Relaxed point defects in NiCu3Al4 (R-3m)

Each is one defect in a periodic cell, named by the atoms that it adds and removes. Nearby atoms may have rearranged, and its site needn't be the most stable one. Unless it was free, the lattice is the bulk crystal's, which may come from another functional.

One interstitial H atom (Al16Cu12HNi4), relaxed in r2SCAN with the lattice free:
33
Lattice="3.9997 2.7718 -6.594 4.4072 7.6392 0.0095 20.6211 13.5284 -12.9252" pbc="T T T"
Cu 24.66 18.492 -16.231
Cu 26.879 22.325 -16.239
Al 22.618 17.167 -15.382
Al 24.831 20.993 -15.385
Cu 20.528 15.785 -14.659
Cu 22.738 19.613 -14.665
Al 18.488 14.548 -13.799
Al 20.705 18.364 -13.788
Ni 16.417 13.161 -13.055
Ni 18.6 16.971 -13.038
Al 20.798 16.146 -12.181
Al 22.907 19.791 -12.19
H 19.471 13.794 -12.146
Cu 16.504 11.051 -11.292
Cu 18.682 15.035 -11.21
Al 14.451 9.74 -10.582
Al 16.666 13.507 -10.598
Cu 12.395 8.402 -9.742
Cu 14.621 12.212 -9.745
Al 10.338 6.988 -8.921
Al 12.546 10.819 -8.915
Cu 8.291 5.679 -8.213
Cu 10.509 9.5 -8.218
Al 6.166 4.232 -7.353
Al 8.355 8.039 -7.344
Ni 4.173 2.923 -6.657
Al 10.334 9.1 -5.725
Al 12.522 12.915 -5.717
Cu 8.177 7.674 -4.857
Cu 10.38 11.486 -4.851
Al 6.125 6.354 -4.139
Al 8.345 10.166 -4.116
Ni 2.285 3.928 -0.021
